Relaxed structures: Fm-3m Pd(100) on I4mm BaSrTi2O6(100) [perovskite (110)]

6 cells of Pd(100) on 1 of BaSrTi2O6(100), with [011] along [010]; the film is strained by +1.2% and −4.1% in the plane and +2.2% along its normal. The learned potential PET-MAD placed the film on the substrate, for up to three pairs of terminations. DFT then relaxed up to 6 Å on each side of the interface, with the rest of the substrate held and the rest of the film rigid, and the same atoms of each slab alone.

The interface (Ba7O42Pd36Sr7Ti14), relaxed in r2SCAN+rVV10:
106
Lattice="5.5771 0 0 0 7.928 0 0 0 44.8" pbc="T T F"
O 1.207 2.054 7.067
O 4.337 5.779 7.066
Ba 5.574 7.88 7.989
O 2.77 7.865 8.112
Ti 2.512 1.963 8.227
O 2.804 3.895 8.226
Sr 5.548 3.917 8.238
Ti 3.041 5.895 8.235
O 4.341 1.905 9.442
O 1.213 5.858 9.421
O 1.497 1.866 9.716
O 4.062 5.955 9.722
O 5.566 3.871 10.948
Ti 0.052 5.98 10.949
Ti 5.515 1.982 10.952
Ba 2.774 3.931 10.993
O 0.016 7.843 10.96
Sr 2.796 7.917 10.984
O 1.398 1.908 12.355
O 4.179 1.908 12.355
O 1.391 5.872 12.362
O 4.186 5.872 12.362
Ti 2.788 1.984 13.752
O 2.788 3.88 13.752
Sr 0 3.954 13.752
Ti 2.788 5.948 13.752
O 2.788 7.844 13.752
Ba 0 7.895 13.752
O 1.391 5.872 15.143
O 4.186 5.872 15.143
O 1.398 1.908 15.15
O 4.179 1.908 15.15
Ti 0 1.984 16.541
O 0 3.88 16.541
Ba 2.788 3.931 16.541
Ti 0 5.948 16.541
O 0 7.844 16.541
Sr 2.788 7.918 16.541
O 1.398 1.908 17.932
O 4.179 1.908 17.932
O 1.391 5.872 17.939
O 4.186 5.872 17.939
Ti 2.788 1.984 19.329
O 2.788 3.88 19.329
Sr 0 3.954 19.329
Ti 2.788 5.948 19.329
O 2.788 7.844 19.329
Ba 0 7.895 19.329
O 4.205 1.92 20.664
O 1.372 5.866 20.687
O 1.428 1.884 20.775
O 4.16 5.89 20.776
Ti 0.037 1.989 22.127
O 0.01 3.874 22.101
Ba 2.8 3.925 22.085
Ti 5.55 5.964 22.121
O 5.573 7.83 22.131
Sr 2.781 7.912 22.093
O 4.043 1.869 23.321
O 1.517 5.915 23.399
O 1.226 1.93 23.638
O 4.368 5.824 23.674
Ti 2.967 1.973 24.813
O 2.783 3.877 24.814
Ti 2.677 5.917 24.816
O 2.82 7.848 24.823
Sr 0.065 3.934 24.904
Ba 0.033 7.862 25.038
O 4.422 2.034 25.887
O 1.401 5.78 26.124
Pd 1.42 1.833 27.779
Pd 1.415 4.442 27.833
Pd 4.144 1.824 27.861
Pd 4.189 4.489 27.86
Pd 1.437 7.145 27.879
Pd 4.191 7.097 27.882
Pd 0.026 0.514 29.838
Pd 0.026 3.159 29.831
Pd 2.789 3.161 29.846
Pd 2.803 0.517 29.851
Pd 0.018 5.793 29.862
Pd 2.804 5.793 29.885
Pd 1.407 1.835 31.831
Pd 4.2 1.835 31.828
Pd 1.406 4.473 31.85
Pd 4.201 4.471 31.844
Pd 1.409 7.124 31.846
Pd 4.203 7.125 31.845
Pd 0.015 0.512 33.823
Pd 2.804 0.512 33.823
Pd 0.015 3.155 33.823
Pd 2.804 3.155 33.823
Pd 0.015 5.797 33.823
Pd 2.804 5.797 33.823
Pd 1.406 1.827 35.802
Pd 4.194 1.827 35.802
Pd 1.406 4.47 35.802
Pd 4.194 4.47 35.802
Pd 1.406 7.113 35.802
Pd 4.194 7.113 35.802
Pd 0.011 0.507 37.771
Pd 2.8 0.507 37.771
Pd 0.011 3.149 37.771
Pd 2.8 3.149 37.771
Pd 0.011 5.792 37.771
Pd 2.8 5.792 37.771

The strained slab of Fm-3m Pd(100) alone (Pd36), relaxed in r2SCAN+rVV10:
36
Lattice="5.5771 0 0 0 7.928 0 0 0 23.04" pbc="T T F"
Pd 1.403 1.813 6.585
Pd 4.192 1.813 6.585
Pd 1.403 4.456 6.585
Pd 4.192 4.456 6.585
Pd 1.403 7.099 6.585
Pd 4.192 7.099 6.585
Pd 0.008 0.492 8.554
Pd 2.796 0.492 8.554
Pd 0.008 3.134 8.554
Pd 2.796 3.134 8.554
Pd 0.008 5.777 8.554
Pd 2.796 5.777 8.554
Pd 1.402 1.813 10.534
Pd 4.191 1.813 10.534
Pd 1.402 4.456 10.534
Pd 4.191 4.456 10.534
Pd 1.402 7.099 10.534
Pd 4.191 7.099 10.534
Pd 0.01 0.494 12.507
Pd 2.798 0.494 12.507
Pd 0.01 3.136 12.507
Pd 2.798 3.136 12.507
Pd 0.01 5.779 12.507
Pd 2.798 5.779 12.507
Pd 1.401 1.809 14.487
Pd 4.189 1.809 14.487
Pd 1.401 4.451 14.487
Pd 4.189 4.451 14.487
Pd 1.401 7.094 14.487
Pd 4.189 7.094 14.487
Pd 0.006 0.488 16.455
Pd 2.795 0.488 16.455
Pd 0.006 3.131 16.455
Pd 2.795 3.131 16.455
Pd 0.006 5.773 16.455
Pd 2.795 5.773 16.455
